Relaxed structures from a DFT study of ZrCl4 adsorbed on bare α-quartz SiO2(0001), closed by siloxane bridges

They can include metastable forms and reference structures, such as a clean host or a free molecule. Learned potentials proposed many of the starting structures, and made any amorphous part.

A slab (Cl4H14O77Si35Zr), relaxed in r2SCAN+rVV10 with the first 56 atoms held:
131
Lattice="12.8783 0 0 -6.4392 11.153 0 0 0 29" pbc="T T F"
O 4.898 0.035 5
H 0.004 0.703 5.009
O 0.299 1.628 5
H 8.283 2.296 5.009
O 8.578 3.221 5
H 3.683 3.89 5.009
O 3.978 4.815 5
H -0.916 5.483 5.009
O -0.621 6.408 5
H 7.363 7.076 5.009
O 7.658 8.001 5
H 2.764 8.669 5.009
O 3.058 9.595 5
H -1.836 10.263 5.009
H 6.634 0.006 5.192
H 2.035 1.599 5.192
H 10.314 3.192 5.192
H 5.714 4.786 5.192
H 1.115 6.379 5.192
H -3.485 7.972 5.192
H 4.794 9.565 5.192
O 7.541 0.274 5.441
O 2.942 1.867 5.441
O -1.658 3.46 5.441
O 6.621 5.053 5.441
O 2.022 6.647 5.441
O -2.578 8.24 5.441
O 5.701 9.833 5.441
Si 4.106 0.968 6.098
Si -0.493 2.562 6.098
Si 7.786 4.155 6.098
Si 3.187 5.748 6.098
Si -1.413 7.341 6.098
Si 6.866 8.935 6.098
Si 2.267 10.528 6.098
O 9.677 0.513 6.697
O 5.077 2.107 6.697
O 0.478 3.7 6.697
O 8.757 5.293 6.697
O 4.157 6.887 6.697
O -0.442 8.48 6.697
O -5.042 10.073 6.697
O -0.869 1.538 7.291
O 7.41 3.131 7.291
O 2.81 4.724 7.291
O -1.789 6.317 7.291
O 6.49 7.911 7.291
O 1.891 9.504 7.291
O -2.709 11.097 7.291
Si 10.744 0.739 7.89
Si 6.144 2.333 7.89
Si 1.545 3.926 7.89
Si -3.054 5.519 7.89
Si 5.224 7.113 7.89
Si 0.625 8.706 7.89
Si -3.974 10.299 7.89
O 6.544 0.88 8.456
O 1.948 2.474 8.457
O 10.221 4.064 8.454
O 5.629 5.661 8.454
O 1.029 7.253 8.452
O -3.576 8.846 8.457
O 4.704 10.439 8.455
O 10.147 1.571 9.132
O 5.555 3.168 9.134
O 0.955 4.761 9.134
O -3.642 6.354 9.135
O 4.628 7.945 9.132
O 0.037 9.54 9.135
O -4.563 11.136 9.135
Si 1.865 1.484 9.72
Si 10.135 3.071 9.715
Si 5.545 4.67 9.717
Si 0.945 6.263 9.715
Si -3.656 7.854 9.719
Si 4.618 9.445 9.716
Si 0.025 11.041 9.719
O 7.707 0.244 10.69
O 0.557 1.601 10.674
O 3.103 1.839 10.696
O 8.825 3.179 10.666
O -1.496 3.418 10.682
O 4.231 4.779 10.663
O 6.788 5.023 10.689
O -0.37 6.378 10.659
O 2.187 6.617 10.688
O 7.911 7.957 10.67
O -2.413 8.213 10.689
O 3.308 9.553 10.668
O 5.865 9.794 10.683
O -1.288 11.145 10.668
Si 7.834 0.319 12.305
Si 0.512 1.431 12.296
Si 3.239 1.908 12.309
Si 8.788 3.027 12.292
Si -1.365 3.502 12.295
Si 4.189 4.622 12.287
Si 6.914 5.098 12.304
Si -0.411 6.215 12.283
Si 2.313 6.691 12.303
Si 7.87 7.805 12.296
Si -2.285 8.283 12.304
Si 3.27 9.4 12.293
Si 5.995 9.873 12.297
Si -1.328 10.988 12.292
O 8.865 1.476 12.707
O 4.269 3.069 12.696
O -0.329 4.66 12.679
O 7.946 6.253 12.71
O 3.344 7.848 12.707
O -1.25 9.437 12.708
O -5.843 11.028 12.682
O 3.761 0.487 12.849
O 2.841 5.273 12.85
O -1.759 6.864 12.849
O 6.379 0.597 12.935
O -0.832 2.091 12.857
O 7.442 3.682 12.855
O 10.061 3.785 12.928
O 5.459 5.379 12.932
O 0.858 6.97 12.931
O 6.522 8.46 12.855
O -3.738 8.563 12.937
O 1.924 10.057 12.856
O 4.543 10.159 12.93
O 1.785 2.179 12.96
Cl 0.916 4.501 15.721
Cl 0.3 0.71 15.875
Cl 3.901 2.092 15.874
Zr 1.693 2.462 16.515
Cl 1.657 2.555 18.832

A slab (Cl4H14O77Si35Zr), relaxed in r2SCAN+rVV10 with the first 56 atoms held:
131
Lattice="12.8783 0 0 -6.4392 11.153 0 0 0 29" pbc="T T F"
O 4.898 0.035 5
H 0.004 0.703 5.009
O 0.299 1.628 5
H 8.283 2.296 5.009
O 8.578 3.221 5
H 3.683 3.89 5.009
O 3.978 4.815 5
H -0.916 5.483 5.009
O -0.621 6.408 5
H 7.363 7.076 5.009
O 7.658 8.001 5
H 2.764 8.669 5.009
O 3.058 9.595 5
H -1.836 10.263 5.009
H 6.634 0.006 5.192
H 2.035 1.599 5.192
H 10.314 3.192 5.192
H 5.714 4.786 5.192
H 1.115 6.379 5.192
H -3.485 7.972 5.192
H 4.794 9.565 5.192
O 7.541 0.274 5.441
O 2.942 1.867 5.441
O -1.658 3.46 5.441
O 6.621 5.053 5.441
O 2.022 6.647 5.441
O -2.578 8.24 5.441
O 5.701 9.833 5.441
Si 4.106 0.968 6.098
Si -0.493 2.562 6.098
Si 7.786 4.155 6.098
Si 3.187 5.748 6.098
Si -1.413 7.341 6.098
Si 6.866 8.935 6.098
Si 2.267 10.528 6.098
O 9.677 0.513 6.697
O 5.077 2.107 6.697
O 0.478 3.7 6.697
O 8.757 5.293 6.697
O 4.157 6.887 6.697
O -0.442 8.48 6.697
O -5.042 10.073 6.697
O -0.869 1.538 7.291
O 7.41 3.131 7.291
O 2.81 4.724 7.291
O -1.789 6.317 7.291
O 6.49 7.911 7.291
O 1.891 9.504 7.291
O -2.709 11.097 7.291
Si 10.744 0.739 7.89
Si 6.144 2.333 7.89
Si 1.545 3.926 7.89
Si -3.054 5.519 7.89
Si 5.224 7.113 7.89
Si 0.625 8.706 7.89
Si -3.974 10.299 7.89
O 6.542 0.881 8.461
O 1.951 2.475 8.456
O 10.221 4.066 8.457
O 5.634 5.662 8.454
O 1.031 7.253 8.452
O -3.574 8.848 8.46
O 4.703 10.439 8.455
O 10.147 1.571 9.131
O 5.553 3.171 9.132
O 0.954 4.761 9.134
O -3.64 6.356 9.135
O 4.626 7.944 9.131
O 0.037 9.541 9.135
O -4.571 11.135 9.131
Si 1.863 1.481 9.716
Si 10.136 3.071 9.717
Si 5.547 4.671 9.716
Si 0.945 6.264 9.715
Si -3.654 7.855 9.721
Si 4.617 9.444 9.715
Si 0.025 11.041 9.723
O 7.708 0.243 10.692
O 0.555 1.606 10.669
O 3.105 1.821 10.692
O 8.827 3.179 10.67
O -1.495 3.414 10.685
O 4.232 4.79 10.66
O 6.789 5.019 10.691
O -0.37 6.381 10.658
O 2.187 6.615 10.689
O 7.913 7.958 10.672
O -2.412 8.215 10.692
O 3.308 9.552 10.668
O 5.866 9.791 10.68
O -1.285 11.143 10.677
Si 7.838 0.318 12.307
Si 0.516 1.433 12.29
Si 3.244 1.906 12.304
Si 8.792 3.027 12.296
Si -1.361 3.501 12.298
Si 4.191 4.624 12.283
Si 6.915 5.096 12.306
Si -0.41 6.215 12.282
Si 2.314 6.689 12.304
Si 7.871 7.805 12.297
Si -2.284 8.283 12.308
Si 3.272 9.398 12.293
Si 5.997 9.874 12.293
Si -1.324 10.989 12.302
O 8.87 1.476 12.709
O 4.279 3.067 12.672
O -0.324 4.66 12.673
O 7.946 6.253 12.711
O 3.347 7.846 12.707
O -1.251 9.437 12.716
O -5.841 11.03 12.673
O 3.77 0.495 12.865
O 6.386 0.595 12.941
O -0.827 2.09 12.86
O 7.446 3.682 12.86
O 10.066 3.784 12.933
O 2.843 5.271 12.852
O 5.46 5.378 12.933
O -1.757 6.863 12.85
O 0.86 6.969 12.932
O 6.524 8.462 12.856
O -3.737 8.562 12.94
O 1.928 10.055 12.858
O 4.546 10.159 12.927
O 1.79 2.183 12.952
Cl 0.169 4.029 15.821
Cl 1.003 0.283 15.886
Cl 3.839 2.867 15.878
Zr 1.662 2.408 16.561
Cl 1.639 2.441 18.88

A slab (Cl4H14O77Si35Zr), relaxed in r2SCAN+rVV10 with the first 56 atoms held:
131
Lattice="12.8783 0 0 -6.4392 11.153 0 0 0 29" pbc="T T F"
O 4.898 0.035 5
H 0.004 0.703 5.009
O 0.299 1.628 5
H 8.283 2.296 5.009
O 8.578 3.221 5
H 3.683 3.89 5.009
O 3.978 4.815 5
H -0.916 5.483 5.009
O -0.621 6.408 5
H 7.363 7.076 5.009
O 7.658 8.001 5
H 2.764 8.669 5.009
O 3.058 9.595 5
H -1.836 10.263 5.009
H 6.634 0.006 5.192
H 2.035 1.599 5.192
H 10.314 3.192 5.192
H 5.714 4.786 5.192
H 1.115 6.379 5.192
H -3.485 7.972 5.192
H 4.794 9.565 5.192
O 7.541 0.274 5.441
O 2.942 1.867 5.441
O -1.658 3.46 5.441
O 6.621 5.053 5.441
O 2.022 6.647 5.441
O -2.578 8.24 5.441
O 5.701 9.833 5.441
Si 4.106 0.968 6.098
Si -0.493 2.562 6.098
Si 7.786 4.155 6.098
Si 3.187 5.748 6.098
Si -1.413 7.341 6.098
Si 6.866 8.935 6.098
Si 2.267 10.528 6.098
O 9.677 0.513 6.697
O 5.077 2.107 6.697
O 0.478 3.7 6.697
O 8.757 5.293 6.697
O 4.157 6.887 6.697
O -0.442 8.48 6.697
O -5.042 10.073 6.697
O -0.869 1.538 7.291
O 7.41 3.131 7.291
O 2.81 4.724 7.291
O -1.789 6.317 7.291
O 6.49 7.911 7.291
O 1.891 9.504 7.291
O -2.709 11.097 7.291
Si 10.744 0.739 7.89
Si 6.144 2.333 7.89
Si 1.545 3.926 7.89
Si -3.054 5.519 7.89
Si 5.224 7.113 7.89
Si 0.625 8.706 7.89
Si -3.974 10.299 7.89
O 6.547 0.882 8.459
O 1.955 2.476 8.456
O 10.225 4.067 8.458
O 5.631 5.662 8.455
O 1.024 7.255 8.461
O -3.575 8.848 8.459
O 4.701 10.438 8.456
O 10.157 1.575 9.135
O 5.555 3.17 9.134
O 0.956 4.761 9.134
O -3.652 6.353 9.13
O 4.625 7.944 9.131
O 0.033 9.544 9.133
O -4.571 11.134 9.13
Si 1.863 1.481 9.714
Si 10.142 3.075 9.72
Si 5.546 4.67 9.717
Si 0.945 6.261 9.722
Si -3.659 7.851 9.717
Si 4.616 9.444 9.716
Si 0.024 11.043 9.72
O 5.15 0.006 10.669
O 7.707 0.238 10.692
O 0.548 1.606 10.657
O 3.106 1.814 10.692
O 8.83 3.179 10.67
O -1.494 3.435 10.691
O 4.232 4.782 10.663
O 6.789 5.023 10.69
O -0.365 6.363 10.674
O 2.188 6.617 10.691
O 7.912 7.961 10.672
O -2.41 8.196 10.683
O 3.307 9.552 10.67
O 5.864 9.789 10.682
Si 7.837 0.317 12.307
Si 0.509 1.438 12.28
Si 3.236 1.907 12.305
Si 8.788 3.027 12.295
Si -1.366 3.505 12.307
Si 4.192 4.62 12.287
Si 6.915 5.1 12.305
Si -0.406 6.21 12.299
Si 2.318 6.69 12.307
Si 7.874 7.809 12.298
Si -2.278 8.279 12.297
Si 3.272 9.399 12.296
Si 5.997 9.876 12.295
Si -1.324 10.993 12.293
O 8.866 1.475 12.709
O 4.274 3.064 12.684
O -0.333 4.658 12.714
O 7.947 6.257 12.711
O 3.349 7.847 12.71
O -1.24 9.436 12.678
O -5.845 11.036 12.671
O 3.769 0.493 12.874
O 6.383 0.598 12.937
O -0.837 2.086 12.851
O 1.781 2.188 12.931
O 7.443 3.683 12.857
O 10.059 3.784 12.938
O 2.845 5.271 12.853
O 5.46 5.377 12.933
O -1.753 6.867 12.859
O 0.865 6.968 12.94
O 6.529 8.467 12.86
O -3.729 8.567 12.933
O 1.927 10.055 12.861
O 4.545 10.159 12.93
Cl -5.083 10.46 15.791
Cl 3.61 2.406 15.91
Cl -1.279 10.051 15.897
Zr 3.353 0.193 16.582
Cl 3.281 0.156 18.901

A slab (Cl4H14O77Si35Zr), relaxed in r2SCAN+rVV10 with the first 56 atoms held:
131
Lattice="12.8783 0 0 -6.4392 11.153 0 0 0 29" pbc="T T F"
O 4.898 0.035 5
H 0.004 0.703 5.009
O 0.299 1.628 5
H 8.283 2.296 5.009
O 8.578 3.221 5
H 3.683 3.89 5.009
O 3.978 4.815 5
H -0.916 5.483 5.009
O -0.621 6.408 5
H 7.363 7.076 5.009
O 7.658 8.001 5
H 2.764 8.669 5.009
O 3.058 9.595 5
H -1.836 10.263 5.009
H 6.634 0.006 5.192
H 2.035 1.599 5.192
H 10.314 3.192 5.192
H 5.714 4.786 5.192
H 1.115 6.379 5.192
H -3.485 7.972 5.192
H 4.794 9.565 5.192
O 7.541 0.274 5.441
O 2.942 1.867 5.441
O -1.658 3.46 5.441
O 6.621 5.053 5.441
O 2.022 6.647 5.441
O -2.578 8.24 5.441
O 5.701 9.833 5.441
Si 4.106 0.968 6.098
Si -0.493 2.562 6.098
Si 7.786 4.155 6.098
Si 3.187 5.748 6.098
Si -1.413 7.341 6.098
Si 6.866 8.935 6.098
Si 2.267 10.528 6.098
O 9.677 0.513 6.697
O 5.077 2.107 6.697
O 0.478 3.7 6.697
O 8.757 5.293 6.697
O 4.157 6.887 6.697
O -0.442 8.48 6.697
O -5.042 10.073 6.697
O -0.869 1.538 7.291
O 7.41 3.131 7.291
O 2.81 4.724 7.291
O -1.789 6.317 7.291
O 6.49 7.911 7.291
O 1.891 9.504 7.291
O -2.709 11.097 7.291
Si 10.744 0.739 7.89
Si 6.144 2.333 7.89
Si 1.545 3.926 7.89
Si -3.054 5.519 7.89
Si 5.224 7.113 7.89
Si 0.625 8.706 7.89
Si -3.974 10.299 7.89
O 6.546 0.882 8.459
O 1.952 2.475 8.454
O 10.223 4.068 8.46
O 5.623 5.66 8.457
O 1.02 7.252 8.456
O -3.57 8.848 8.457
O 4.713 10.441 8.456
O 10.155 1.574 9.134
O 5.545 3.166 9.13
O 0.948 4.758 9.132
O -3.646 6.357 9.133
O 4.629 7.947 9.132
O 0.038 9.542 9.135
O -4.562 11.135 9.134
Si 1.868 1.484 9.717
Si 10.144 3.074 9.722
Si 5.538 4.665 9.716
Si 0.937 6.258 9.717
Si -3.655 7.857 9.719
Si 4.623 9.447 9.716
Si 0.024 11.042 9.721
O 7.706 0.247 10.692
O 0.553 1.596 10.662
O 3.11 1.837 10.69
O 8.834 3.176 10.674
O -1.491 3.43 10.692
O 4.231 4.775 10.672
O 6.788 5.009 10.681
O -0.371 6.364 10.671
O 2.185 6.606 10.682
O 7.91 7.975 10.667
O -2.411 8.205 10.692
O 3.31 9.571 10.661
O 5.867 9.783 10.691
O -1.288 11.146 10.671
Si 7.834 0.318 12.308
Si 0.513 1.433 12.286
Si 3.237 1.914 12.306
Si 8.793 3.023 12.299
Si -1.362 3.502 12.307
Si 4.195 4.624 12.297
Si 6.921 5.093 12.294
Si -0.407 6.212 12.297
Si 2.317 6.691 12.296
Si 7.876 7.806 12.291
Si -2.282 8.283 12.308
Si 3.271 9.404 12.285
Si 5.998 9.873 12.305
Si -1.33 10.993 12.296
O 8.867 1.472 12.715
O 4.268 3.071 12.711
O -0.331 4.66 12.711
O 7.962 6.248 12.672
O 3.354 7.849 12.676
O -1.253 9.442 12.71
O -5.841 11.03 12.681
O 3.764 0.498 12.858
O 6.381 0.597 12.939
O -0.834 2.083 12.852
O 1.781 2.191 12.933
O 7.445 3.68 12.857
O 10.064 3.78 12.941
O 2.85 5.281 12.859
O 5.471 5.382 12.931
O -1.752 6.868 12.861
O 0.866 6.972 12.931
O 6.529 8.458 12.872
O -3.736 8.564 12.938
O 1.925 10.053 12.854
O 4.545 10.153 12.935
Cl 4.136 7.447 15.815
Cl 7.905 6.78 15.88
Cl 6.592 10.383 15.904
Zr 6.196 8.193 16.585
Cl 6.157 8.161 18.905
